Relaxed structures from a DFT study of an adlayer of CH3O on Si-terminated Mo5Si3(110)

They can include metastable forms and reference structures, such as a clean host or a free molecule. Learned potentials proposed many of the starting structures, and made any amorphous part.

A slab (C10H30Mo30O10Si24), relaxed in rev-vdW-DF2 with the first 21 atoms held:
104
Lattice="10.0396 0 0 -0.743 10.012 0 0 0 25" pbc="T T F"
Si 9.141 0.834 6
Si 7.344 2.503 6
Si 5.547 4.172 6
Si 3.75 5.84 6
Si 1.953 7.509 6
Si 0.156 9.178 6
Mo 6.842 0.161 7.01
Mo 1.4 1.508 7.01
Mo 3.248 3.498 7.01
Mo 7.846 4.845 7.01
Mo -0.346 6.835 7.01
Mo 4.251 8.183 7.01
Si 4.121 0.834 7.129
Si 0.527 4.172 7.129
Si 6.973 7.509 7.129
Mo 8.93 2.409 8.058
Mo 5.758 2.597 8.058
Mo 5.335 5.746 8.058
Mo 2.164 5.935 8.058
Mo 1.741 9.083 8.058
Mo 8.61 9.272 8.058
Si 0.73 0.819 9.395
Si 7.486 0.859 9.386
Mo 3.232 1.654 9.384
Mo 1.439 3.347 9.401
Si 3.88 4.21 9.41
Si 7.195 4.158 9.354
Mo -0.357 4.991 9.393
Mo 7.866 6.67 9.369
Si 0.286 7.496 9.398
Si 3.588 7.499 9.436
Mo 6.076 8.329 9.377
Mo 4.28 10.007 9.399
Mo 1.708 9.068 10.749
Mo 8.951 2.43 10.822
Mo 5.739 2.614 10.771
Mo 5.348 5.784 10.833
Mo 2.125 5.97 10.939
Mo 8.554 9.24 10.86
Si 6.996 7.456 11.609
Si 4.149 0.8 11.652
Si 0.572 4.12 11.656
Mo 7.884 4.81 11.709
Mo 6.827 0.148 11.765
Mo 1.475 1.494 11.774
Mo 3.306 3.419 11.823
Mo -0.341 6.79 11.838
Mo 4.213 8.259 11.869
Si 9.183 0.92 12.819
Si 7.203 2.399 12.835
Si 3.724 5.754 12.808
Si 0.131 9.161 12.83
Si 5.645 4.315 12.895
O 8.663 5.742 13.411
Si 1.582 7.127 13.407
O 5.367 9.062 13.444
O 2.298 2.45 13.48
O 2.785 8.314 13.755
H 6.983 7.831 13.98
H 3.933 1.354 14.148
H 0.033 4.44 14.238
O 6.087 5.17 14.281
C 6.054 8.264 14.397
O 9.002 1.18 14.473
C 2.927 1.66 14.482
O 6.735 2.601 14.461
C 9.097 4.902 14.475
O 3.564 5.844 14.505
O 0.125 9.226 14.539
H 8.35 4.115 14.627
H 2.32 0.771 14.68
H 5.413 7.431 14.705
H 6.087 0.671 14.886
H 0.543 2.476 14.902
H 4.031 3.864 14.919
O 1.071 6.606 14.89
H 2.295 4.27 15.008
H 3.732 9.605 15.042
H 8.944 7.621 15.105
C 3.102 8.716 15.099
C 3.311 4.639 15.215
H 6.313 8.888 15.268
C 6.358 1.602 15.397
C 9.828 1.857 15.405
H 3.023 2.23 15.422
H 9.199 5.486 15.399
C 9.19 8.65 15.403
H 8.284 9.265 15.398
H 3.643 7.917 15.617
H 2.168 8.952 15.624
C 6.195 5.171 15.677
H 5.491 1.971 15.971
H 9.186 2.503 16.029
H 7.112 5.715 15.957
H 0.299 1.129 16.055
H 7.187 1.402 16.095
H 6.251 4.156 16.099
H 5.345 5.708 16.131
H 3.427 4.826 16.292
C 1.345 6.502 16.263
H -0.441 8.649 16.424
H 2.415 6.567 16.491
H 0.969 5.531 16.632
H 0.831 7.299 16.82

A slab (C10H30Mo30O10Si24), relaxed in rev-vdW-DF2 with the first 21 atoms held:
104
Lattice="10.0396 0 0 -0.743 10.012 0 0 0 25" pbc="T T F"
Si 9.141 0.834 6
Si 7.344 2.503 6
Si 5.547 4.172 6
Si 3.75 5.84 6
Si 1.953 7.509 6
Si 0.156 9.178 6
Mo 6.842 0.161 7.01
Mo 1.4 1.508 7.01
Mo 3.248 3.498 7.01
Mo 7.846 4.845 7.01
Mo -0.346 6.835 7.01
Mo 4.251 8.183 7.01
Si 4.121 0.834 7.129
Si 0.527 4.172 7.129
Si 6.973 7.509 7.129
Mo 8.93 2.409 8.058
Mo 5.758 2.597 8.058
Mo 5.335 5.746 8.058
Mo 2.164 5.935 8.058
Mo 1.741 9.083 8.058
Mo 8.61 9.272 8.058
Si 0.78 0.857 9.442
Si 7.487 0.889 9.401
Mo 3.241 1.662 9.403
Mo 1.423 3.34 9.377
Si 7.193 4.149 9.396
Si 3.893 4.184 9.379
Mo -0.356 4.999 9.407
Mo 7.865 6.666 9.384
Si 0.265 7.524 9.395
Si 3.602 7.488 9.391
Mo 6.096 8.348 9.376
Mo 4.269 10.007 9.403
Mo 5.737 2.577 10.821
Mo 5.314 5.769 10.789
Mo 2.136 5.866 10.792
Mo 1.705 9.103 10.762
Mo 8.631 9.298 10.769
Mo 8.947 2.466 10.884
Si 0.615 4.074 11.641
Si 7.013 7.474 11.625
Si 4.142 0.786 11.687
Mo 6.843 0.088 11.768
Mo 3.278 3.478 11.787
Mo 7.857 4.851 11.782
Mo -0.41 6.919 11.821
Mo 4.301 8.147 11.781
Mo 1.506 1.378 11.984
Si 1.984 7.614 12.67
Si 9.149 0.836 12.846
Si 7.232 2.433 12.838
Si 5.607 4.318 12.844
Si 3.59 5.797 12.894
O 8.913 5.769 13.425
O 2.435 2.65 13.523
O 5.262 9.129 13.469
H 0.297 4.342 13.988
H 6.701 7.7 13.957
O 9.384 8.488 14
Si 0.572 9.693 13.956
H 3.868 1.313 14.232
O 1.815 8.379 14.3
C -0.249 5.216 14.39
C 6.111 8.515 14.421
C 3.347 2.238 14.541
O 6.845 2.554 14.47
O 5.379 4.76 14.466
O 2.974 5.948 14.467
O 9.065 0.966 14.555
H 4.095 3.021 14.697
H 0.493 5.971 14.678
H 3.8 8.144 14.768
H 6.804 9.264 14.824
H 0.451 2.461 14.911
H 7.23 5.59 14.912
H 5.836 0.794 14.951
H 8.309 7.208 15.197
H 5.524 8.073 15.247
C 2.907 8.537 15.237
C 9.53 2.093 15.298
H 8.78 2.89 15.256
H 9.218 4.896 15.277
C 9.036 8.016 15.306
C 6.353 1.637 15.428
H 2.095 4.285 15.371
C 6.338 5.194 15.414
O 1.478 0.316 15.482
H 2.8 2.049 15.474
H 3.03 9.6 15.47
C 2.735 5.148 15.605
H -0.122 7.626 15.84
H 8.591 8.838 15.887
H 7.181 1.25 16.043
H 3.679 4.784 16.036
H 5.881 5.985 16.031
H 5.647 2.175 16.085
H 6.637 4.357 16.066
H 2.674 7.967 16.145
H 9.662 1.788 16.346
H 2.219 5.774 16.356
C 1.514 0.007 16.849
H 1.028 8.968 17.055
H 0.537 0.212 17.321
H 2.271 0.646 17.34

A slab (C10H30Mo30O10Si24), relaxed in rev-vdW-DF2 with the first 21 atoms held:
104
Lattice="10.0396 0 0 -0.743 10.012 0 0 0 25" pbc="T T F"
Si 9.141 0.834 6
Si 7.344 2.503 6
Si 5.547 4.172 6
Si 3.75 5.84 6
Si 1.953 7.509 6
Si 0.156 9.178 6
Mo 6.842 0.161 7.01
Mo 1.4 1.508 7.01
Mo 3.248 3.498 7.01
Mo 7.846 4.845 7.01
Mo -0.346 6.835 7.01
Mo 4.251 8.183 7.01
Si 4.121 0.834 7.129
Si 0.527 4.172 7.129
Si 6.973 7.509 7.129
Mo 8.93 2.409 8.058
Mo 5.758 2.597 8.058
Mo 5.335 5.746 8.058
Mo 2.164 5.935 8.058
Mo 1.741 9.083 8.058
Mo 8.61 9.272 8.058
Si 0.779 0.857 9.442
Si 7.488 0.889 9.402
Mo 3.241 1.662 9.403
Mo 1.423 3.341 9.378
Si 7.193 4.149 9.396
Si 3.892 4.185 9.379
Mo -0.356 5 9.408
Mo 7.866 6.666 9.383
Si 0.266 7.525 9.394
Si 3.602 7.489 9.391
Mo 6.096 8.348 9.375
Mo 4.269 10.008 9.402
Mo 5.737 2.578 10.821
Mo 5.315 5.77 10.79
Mo 2.137 5.868 10.792
Mo 1.705 9.103 10.761
Mo 8.632 9.298 10.77
Mo 8.947 2.467 10.885
Si 0.614 4.076 11.643
Si 7.014 7.475 11.624
Si 4.143 0.787 11.687
Mo 6.843 0.089 11.768
Mo 3.278 3.48 11.788
Mo 7.858 4.852 11.783
Mo -0.408 6.917 11.818
Mo 4.3 8.148 11.78
Mo 1.507 1.38 11.985
Si 1.983 7.619 12.673
Si 9.147 0.836 12.846
Si 7.23 2.432 12.838
Si 5.607 4.32 12.845
Si 3.591 5.801 12.893
O 8.911 5.778 13.426
O 2.439 2.651 13.523
O 5.263 9.127 13.469
H 0.304 4.364 13.994
H 6.716 7.709 13.951
O 9.38 8.498 14.015
Si 0.569 9.7 13.964
H 3.869 1.312 14.233
O 1.815 8.389 14.302
C -0.249 5.234 14.394
C 6.113 8.513 14.42
C 3.352 2.24 14.54
O 6.84 2.551 14.469
O 5.381 4.76 14.467
O 2.985 5.96 14.47
O 9.069 0.974 14.555
H 4.103 3.021 14.691
H 0.488 5.995 14.682
H 3.8 8.162 14.774
H 6.796 9.264 14.835
H 0.454 2.473 14.897
H 7.226 5.606 14.912
H 5.836 0.791 14.959
H 8.782 2.906 15.233
H 8.315 7.215 15.217
H 5.525 8.055 15.235
C 2.903 8.546 15.243
C 9.532 2.11 15.286
H 9.22 4.912 15.281
C 9.035 8.03 15.323
C 6.354 1.635 15.432
H 2.099 4.289 15.352
C 6.339 5.195 15.414
O 1.482 0.328 15.486
H 2.807 2.055 15.476
H 3.019 9.608 15.484
C 2.734 5.151 15.6
H -0.122 7.65 15.861
H 8.581 8.85 15.899
H 7.186 1.25 16.043
H 3.675 4.787 16.038
H 5.876 5.977 16.04
H 5.651 2.174 16.091
H 6.649 4.356 16.058
H 2.67 7.969 16.148
H 9.662 1.817 16.338
H 2.21 5.771 16.349
C 1.502 0.034 16.857
H 1.047 9.007 17.078
H 0.511 0.211 17.311
H 2.229 0.704 17.354

A slab (C10H30Mo30O10Si24), relaxed in rev-vdW-DF2 with the first 21 atoms held:
104
Lattice="10.0396 0 0 -0.743 10.012 0 0 0 25" pbc="T T F"
Si 9.141 0.834 6
Si 7.344 2.503 6
Si 5.547 4.172 6
Si 3.75 5.84 6
Si 1.953 7.509 6
Si 0.156 9.178 6
Mo 6.842 0.161 7.01
Mo 1.4 1.508 7.01
Mo 3.248 3.498 7.01
Mo 7.846 4.845 7.01
Mo -0.346 6.835 7.01
Mo 4.251 8.183 7.01
Si 4.121 0.834 7.129
Si 0.527 4.172 7.129
Si 6.973 7.509 7.129
Mo 8.93 2.409 8.058
Mo 5.758 2.597 8.058
Mo 5.335 5.746 8.058
Mo 2.164 5.935 8.058
Mo 1.741 9.083 8.058
Mo 8.61 9.272 8.058
Si 0.734 0.825 9.388
Si 7.486 0.856 9.388
Mo 3.239 1.649 9.401
Mo 1.44 3.342 9.399
Si 7.212 4.148 9.354
Si 3.877 4.204 9.4
Mo -0.353 4.989 9.396
Mo 7.88 6.666 9.372
Si 0.306 7.489 9.393
Si 3.586 7.494 9.425
Mo 6.088 8.309 9.415
Mo 4.276 10.007 9.388
Mo 1.696 9.09 10.748
Mo 8.94 2.434 10.828
Mo 5.726 2.625 10.764
Mo 5.389 5.75 10.805
Mo 8.595 9.216 10.831
Mo 2.115 5.969 10.938
Mo 6.853 0.198 11.716
Si 4.201 0.773 11.685
Si 0.565 4.125 11.651
Mo 7.877 4.835 11.724
Si 6.961 7.495 11.697
Mo 1.487 1.493 11.767
Mo 3.302 3.412 11.811
Mo -0.388 6.804 11.83
Mo 4.157 8.208 11.768
Si 9.186 0.913 12.793
Si 3.736 5.751 12.767
Si 0.134 9.172 12.842
Si 7.197 2.393 12.853
Si 5.628 4.287 12.885
O 6.004 8.372 13.039
Si 1.636 7.198 13.324
O 8.666 5.758 13.426
O 2.288 2.467 13.469
O 2.909 8.331 13.68
H 3.954 1.476 14.219
H 0.078 4.505 14.25
O 6.088 5.016 14.34
H 7.194 7.394 14.431
C 6.24 7.933 14.408
O 9.047 1.159 14.45
C 2.913 1.71 14.499
O 6.8 2.527 14.506
C 9.13 4.936 14.489
O 3.6 5.875 14.464
H 8.408 4.126 14.642
O 0.186 9.245 14.557
H 2.353 0.784 14.659
H 5.438 7.247 14.688
H 6.388 0.521 14.806
O 1.137 6.67 14.817
H 3.958 9.639 14.843
H 0.526 2.528 14.861
H 3.896 3.865 14.853
H 2.204 4.412 14.972
C 3.281 8.793 14.982
H 6.271 8.807 15.065
C 3.25 4.692 15.168
H 9.113 7.635 15.283
H 8.302 9.239 15.327
C 6.477 1.46 15.369
C 9.843 1.879 15.373
H 2.915 2.276 15.448
H 9.219 5.529 15.411
C 9.253 8.713 15.448
H 3.784 8 15.547
H 2.382 9.123 15.517
C 6.091 4.88 15.736
H 5.514 1.673 15.867
H 0.35 1.18 16.025
H 9.176 2.499 15.996
H 7.255 1.335 16.14
H 5.677 3.923 16.084
H 7.123 4.958 16.113
H 3.396 4.858 16.245
H 5.501 5.7 16.187
C 1.436 6.728 16.19
H 2.508 6.628 16.394
H -0.435 8.877 16.479
H 1.097 7.674 16.634
H 0.908 5.9 16.697

A slab (C12H36Mo30O12Si24), relaxed in rev-vdW-DF2 with the first 21 atoms held:
114
Lattice="10.0396 0 0 -0.743 10.012 0 0 0 25" pbc="T T F"
Si 9.141 0.834 6
Si 7.344 2.503 6
Si 5.547 4.172 6
Si 3.75 5.84 6
Si 1.953 7.509 6
Si 0.156 9.178 6
Mo 6.842 0.161 7.01
Mo 1.4 1.508 7.01
Mo 3.248 3.498 7.01
Mo 7.846 4.845 7.01
Mo -0.346 6.835 7.01
Mo 4.251 8.183 7.01
Si 4.121 0.834 7.129
Si 0.527 4.172 7.129
Si 6.973 7.509 7.129
Mo 8.93 2.409 8.058
Mo 5.758 2.597 8.058
Mo 5.335 5.746 8.058
Mo 2.164 5.935 8.058
Mo 1.741 9.083 8.058
Mo 8.61 9.272 8.058
Si 7.471 0.841 9.341
Si 0.288 7.503 9.323
Si 0.765 0.813 9.365
Mo 3.224 1.677 9.409
Mo 1.452 3.354 9.367
Si 7.232 4.192 9.375
Mo -0.31 5.024 9.443
Mo 7.838 6.682 9.424
Si 3.597 7.466 9.438
Mo 6.044 8.321 9.361
Mo 4.262 10.01 9.402
Si 3.898 4.209 9.46
Mo 8.983 2.345 10.738
Mo 5.762 2.636 10.714
Mo 1.704 9.043 10.723
Mo 8.516 9.321 10.801
Mo 5.363 5.747 10.97
Mo 2.236 5.91 11.023
Mo 6.814 0.148 11.713
Si 4.091 0.872 11.67
Si 0.557 4.145 11.671
Mo -0.216 7.048 11.657
Si 6.992 7.514 11.672
Mo 1.402 1.493 11.76
Mo 7.793 4.651 11.755
Mo 4.198 8.349 11.828
Mo 3.258 3.369 11.916
Si 7.248 2.418 12.73
Si 0.168 9.215 12.838
Si 9.11 0.86 12.857
Si 3.884 5.959 12.879
O 8.058 6.657 12.95
O 9.657 4.642 13.07
Si 1.616 7.075 13.312
Si 5.958 4.474 13.381
O 5.256 9.281 13.413
O 1.893 2.625 13.457
O 2.839 8.255 13.683
O 4.572 3.481 13.794
H 5.995 7.495 14.116
H 9.511 2.928 14.19
H 3.519 0.178 14.314
C 9.648 4.003 14.335
C 8.36 6.982 14.32
H 8.599 8.04 14.344
O 6.905 2.509 14.417
C 6.008 8.562 14.363
H 7.024 8.954 14.4
O 3.843 5.957 14.549
O 0.376 9.187 14.517
O 8.959 0.706 14.576
H 5.273 1.247 14.599
H 9.243 6.42 14.612
H 0.9 1.361 14.69
C 1.766 2.008 14.727
C 2.963 9.198 14.74
H 0.556 4.188 14.836
O 1.192 6.459 14.799
H 8.812 4.398 14.913
O 6.385 5.133 14.877
H 2.621 1.381 14.981
H 7.514 6.763 14.964
C 6.191 1.511 15.132
C 4.085 3.462 15.142
H 3.97 9.183 15.146
H 6.801 0.618 15.239
H 3.131 3.985 15.185
H 5.577 8.678 15.374
H 3.97 2.434 15.472
H 1.641 2.757 15.526
H 2.257 8.982 15.543
H 4.79 3.955 15.806
C 4.17 6.479 15.805
C -0.014 8.988 15.842
C 8.957 1.298 15.861
H 8.465 2.276 15.857
H 5.226 6.746 15.878
H 3.559 7.356 16.041
H 8.936 9.033 15.974
H 5.956 1.9 16.136
C 1.3 5.984 16.108
H 7.169 3.728 16.205
C 6.845 4.775 16.158
H 1.912 5.069 16.165
H 0.325 8.014 16.205
H -0.071 1.424 16.269
H 7.7 5.419 16.438
H 0.29 5.735 16.488
H 0.438 9.769 16.483
H 8.407 0.636 16.553
H 3.965 5.712 16.572
H 1.742 6.725 16.793
H 6.063 4.937 16.922

A slab (C12H36Mo30O12Si24), relaxed in rev-vdW-DF2 with the first 21 atoms held:
114
Lattice="10.0396 0 0 -0.743 10.012 0 0 0 25" pbc="T T F"
Si 9.141 0.834 6
Si 7.344 2.503 6
Si 5.547 4.172 6
Si 3.75 5.84 6
Si 1.953 7.509 6
Si 0.156 9.178 6
Mo 6.842 0.161 7.01
Mo 1.4 1.508 7.01
Mo 3.248 3.498 7.01
Mo 7.846 4.845 7.01
Mo -0.346 6.835 7.01
Mo 4.251 8.183 7.01
Si 4.121 0.834 7.129
Si 0.527 4.172 7.129
Si 6.973 7.509 7.129
Mo 8.93 2.409 8.058
Mo 5.758 2.597 8.058
Mo 5.335 5.746 8.058
Mo 2.164 5.935 8.058
Mo 1.741 9.083 8.058
Mo 8.61 9.272 8.058
Si 0.307 7.488 9.32
Si 0.735 0.82 9.383
Si 7.471 0.857 9.37
Mo 3.21 1.634 9.387
Mo 1.448 3.356 9.384
Si 3.902 4.189 9.376
Si 7.257 4.178 9.422
Mo 7.862 6.699 9.438
Si 3.616 7.484 9.387
Mo 6.093 8.325 9.411
Mo 4.266 10.006 9.404
Mo -0.338 4.995 9.462
Mo 5.699 2.643 10.721
Mo 1.702 9.038 10.73
Mo 8.954 2.355 10.78
Mo 5.392 5.771 10.776
Mo 8.544 9.286 10.839
Mo 2.208 5.939 10.894
Mo 6.799 0.196 11.706
Si 4.134 0.832 11.691
Mo 3.182 3.396 11.714
Si 0.496 4.179 11.683
Mo -0.176 7.038 11.658
Mo 4.179 8.199 11.717
Mo 1.39 1.44 11.786
Si 6.957 7.536 11.822
Mo 7.599 4.679 11.913
Si 7.149 2.447 12.743
Si 4.011 5.527 12.756
Si 9.102 0.855 12.876
Si 0.21 9.206 12.869
O 8.032 6.635 12.988
O 9.661 4.616 13.128
O 5.946 8.46 13.106
Si 1.797 7.023 13.235
O 2.023 2.724 13.336
O 3.084 8.161 13.663
H 3.028 0.014 14.157
H 9.686 2.864 14.195
H 4.029 9.854 14.224
C 8.495 6.858 14.348
C 9.709 3.944 14.377
O 4.838 5.791 14.385
H 9.496 6.443 14.398
C 3.094 9.35 14.446
O 6.793 2.536 14.543
H 8.545 7.931 14.524
C 6.099 8.345 14.54
O 0.524 8.738 14.517
O 9.045 0.593 14.592
Si 6.042 4.256 14.597
H 6.595 0.528 14.657
C 2.32 2.527 14.69
O 1.681 6.098 14.657
H 3.21 1.895 14.825
H 6.276 7.305 14.783
H 6.941 8.973 14.849
H 0.588 4.208 14.902
H 8.83 4.243 14.952
H 5.185 8.665 15.036
H 5.127 1.463 15.123
H 2.528 3.503 15.15
H 7.841 6.353 15.057
C 6.213 1.394 15.189
H 1.456 2.06 15.178
O 4.747 3.562 15.467
H 3.773 7.179 15.491
H 3.027 9.115 15.522
C 4.277 6.229 15.644
H 1.396 0.347 15.826
C 9.041 1.275 15.831
H 8.434 2.181 15.801
C 0.442 9.285 15.813
O 6.888 4.95 15.897
H 3.577 5.485 16.019
C 1.303 6.282 16.001
H 0.273 6.657 16.102
H 6.522 1.353 16.242
H 0.01 1.569 16.158
H -0.555 9.101 16.247
H 5.111 6.347 16.349
H 1.357 5.304 16.515
H 1.971 6.974 16.538
H 1.185 8.799 16.46
H 8.636 0.593 16.6
C 4.531 3.387 16.84
H 3.444 3.279 17.018
H 8.57 4.547 17.037
C 7.473 4.409 17.061
H 5.016 2.475 17.239
H 7.268 3.334 17.186
H 4.88 4.242 17.443
H 7.084 4.936 17.95

A slab (C12H36Mo30O12Si24), relaxed in rev-vdW-DF2 with the first 21 atoms held:
114
Lattice="10.0396 0 0 -0.743 10.012 0 0 0 25" pbc="T T F"
Si 9.141 0.834 6
Si 7.344 2.503 6
Si 5.547 4.172 6
Si 3.75 5.84 6
Si 1.953 7.509 6
Si 0.156 9.178 6
Mo 6.842 0.161 7.01
Mo 1.4 1.508 7.01
Mo 3.248 3.498 7.01
Mo 7.846 4.845 7.01
Mo -0.346 6.835 7.01
Mo 4.251 8.183 7.01
Si 4.121 0.834 7.129
Si 0.527 4.172 7.129
Si 6.973 7.509 7.129
Mo 8.93 2.409 8.058
Mo 5.758 2.597 8.058
Mo 5.335 5.746 8.058
Mo 2.164 5.935 8.058
Mo 1.741 9.083 8.058
Mo 8.61 9.272 8.058
Si 0.744 0.834 9.368
Si 7.494 0.84 9.407
Mo 3.249 1.637 9.42
Si 3.89 4.204 9.377
Si 7.221 4.165 9.381
Mo -0.372 5.009 9.384
Mo 7.858 6.679 9.387
Si 0.295 7.492 9.367
Si 3.612 7.473 9.427
Mo 6.09 8.338 9.389
Mo 4.278 9.993 9.352
Mo 1.422 3.383 9.47
Mo 5.808 2.583 10.737
Mo 1.722 9.038 10.718
Mo 5.321 5.755 10.839
Mo 8.621 9.234 10.814
Mo 8.883 2.463 10.881
Mo 2.099 6.008 10.949
Si 4.194 0.718 11.644
Mo 6.727 0.237 11.733
Mo 1.373 1.424 11.686
Mo 3.365 3.46 11.69
Si 0.441 4.265 11.717
Si 6.918 7.576 11.663
Mo 7.864 4.865 11.803
Mo -0.36 6.902 11.809
Mo 4.212 8.228 11.771
Si 9.199 0.8 12.72
Si 5.624 4.129 12.826
Si 3.658 5.582 12.845
O 3.28 1.625 12.922
O 1.423 3.299 12.906
Si 0.292 9.264 12.883
O 6.044 8.152 13.139
Si 7.74 2.814 13.311
Si 1.675 7.217 13.288
O 8.455 6.202 13.358
O 3.044 8.236 13.721
O 6.664 1.553 13.893
H 6.352 6.285 13.937
H 4.495 0.696 14.263
C 3.714 1.449 14.281
C 1.185 3.291 14.314
C 6.011 7.264 14.276
O 9.093 0.678 14.417
H 0.418 2.548 14.514
O 5.567 3.956 14.538
O 3.626 5.707 14.534
H 4.128 2.395 14.637
H 0.852 4.29 14.613
H 5.001 7.157 14.632
O 0.597 9.273 14.596
H 6.743 9.445 14.648
C 8.706 6.114 14.739
H 8.322 8.645 14.674
H 2.109 3.034 14.825
O 8.415 3.34 14.767
O 1.259 6.618 14.8
H 2.879 1.111 14.884
H 9.461 5.361 14.954
C 7.77 9.541 14.984
H 9.049 7.089 15.088
H 6.658 7.626 15.079
C 3.418 8.514 15.067
H 4.379 9.032 15.051
C 6.446 1.385 15.299
H 7.791 5.86 15.268
H 5.974 0.418 15.485
H 2.668 9.146 15.537
H 1.064 1.101 15.573
H 3.532 7.59 15.642
H 5.787 2.168 15.679
H 3.651 3.98 15.694
C 3.256 5.002 15.692
C 1.218 0.037 15.77
C 5.975 4.524 15.76
H 2.176 4.958 15.809
H 7.38 1.4 15.857
H 7.053 4.471 15.872
H 5.648 5.566 15.87
C 8.863 3.058 16.072
H 7.78 9.618 16.085
H 9.32 2.062 16.15
C 1.044 6.92 16.152
H 0.374 7.776 16.285
H 9.616 3.813 16.363
H -0.362 9.697 16.393
H 1.381 9.937 16.392
H 5.521 3.951 16.589
H 3.668 5.532 16.569
H 0.569 6.048 16.64
H 1.976 7.128 16.701
H 8.043 3.119 16.808

A slab (C12H36Mo30O12Si24), relaxed in rev-vdW-DF2 with the first 21 atoms held:
114
Lattice="10.0396 0 0 -0.743 10.012 0 0 0 25" pbc="T T F"
Si 9.141 0.834 6
Si 7.344 2.503 6
Si 5.547 4.172 6
Si 3.75 5.84 6
Si 1.953 7.509 6
Si 0.156 9.178 6
Mo 6.842 0.161 7.01
Mo 1.4 1.508 7.01
Mo 3.248 3.498 7.01
Mo 7.846 4.845 7.01
Mo -0.346 6.835 7.01
Mo 4.251 8.183 7.01
Si 4.121 0.834 7.129
Si 0.527 4.172 7.129
Si 6.973 7.509 7.129
Mo 8.93 2.409 8.058
Mo 5.758 2.597 8.058
Mo 5.335 5.746 8.058
Mo 2.164 5.935 8.058
Mo 1.741 9.083 8.058
Mo 8.61 9.272 8.058
Si 0.737 0.828 9.353
Si 7.499 0.853 9.418
Mo 3.257 1.623 9.392
Mo 1.449 3.351 9.386
Si 3.894 4.214 9.353
Si 7.236 4.15 9.374
Mo 7.865 6.661 9.38
Si 0.295 7.473 9.372
Si 3.599 7.48 9.422
Mo 6.099 8.328 9.395
Mo 4.292 9.987 9.351
Mo -0.347 4.969 9.532
Mo 5.822 2.579 10.738
Mo 1.73 9.033 10.717
Mo 5.302 5.77 10.84
Mo 8.601 9.239 10.804
Mo 8.943 2.481 10.931
Mo 2.095 5.968 10.932
Mo 1.405 1.449 11.646
Mo 3.349 3.405 11.629
Mo 6.712 0.252 11.749
Si 4.169 0.731 11.661
Si 6.911 7.577 11.665
Si 0.692 4.061 11.841
Mo 7.763 4.886 11.8
Mo -0.381 6.991 11.819
Mo 4.211 8.232 11.761
Si 9.201 0.801 12.715
Si 5.592 4.129 12.832
Si 3.577 5.512 12.839
O 3.205 1.677 12.941
Si 0.317 9.287 12.876
O 6.027 8.134 13.155
Si 7.746 2.832 13.295
O 8.607 6.032 13.325
Si 1.631 7.193 13.323
O 0.534 4.277 13.523
O 3.052 8.173 13.7
O 6.654 1.527 13.786
H 6.456 6.275 13.921
H 0.863 2.284 13.998
H 2.246 3.394 14.195
C 3.598 1.556 14.32
C 1.158 3.313 14.304
C 6.014 7.21 14.266
H 4.088 0.594 14.427
O 9.099 0.639 14.401
H 4.281 2.374 14.546
O 5.513 3.939 14.538
O 3.539 5.671 14.517
H 4.999 7.002 14.567
H 8.406 8.594 14.607
O 0.718 9.429 14.551
C 8.703 5.968 14.734
H 6.804 9.347 14.67
O 8.346 3.253 14.794
O 1.208 6.754 14.87
H 2.724 1.602 14.96
H 9.536 5.329 15.017
C 3.433 8.448 15.046
H 4.412 8.928 15.025
C 7.841 9.469 14.962
H 7.777 5.572 15.134
H 8.853 6.978 15.12
H 6.587 7.599 15.114
C 6.421 1.29 15.179
H 5.857 0.365 15.291
H 0.895 3.451 15.36
H 2.699 9.107 15.51
H 0.986 1.172 15.597
H 5.839 2.107 15.61
H 3.512 7.526 15.629
H 7.351 1.191 15.732
H 3.474 3.983 15.737
H 2.022 5.011 15.746
C 3.108 5.016 15.686
C 1.274 0.128 15.753
C 5.857 4.478 15.793
H 5.547 5.526 15.901
H 6.927 4.402 15.979
C 8.724 2.97 16.113
H 7.898 9.524 16.063
H 9.345 2.066 16.174
C 0.934 7.069 16.201
H 2.207 0.106 16.345
H 0.12 7.798 16.294
H -0.243 9.676 16.382
H 9.3 3.827 16.511
H 5.344 3.899 16.582
H 3.499 5.571 16.558
H 0.615 6.153 16.732
H 1.81 7.47 16.738
H 7.854 2.834 16.778
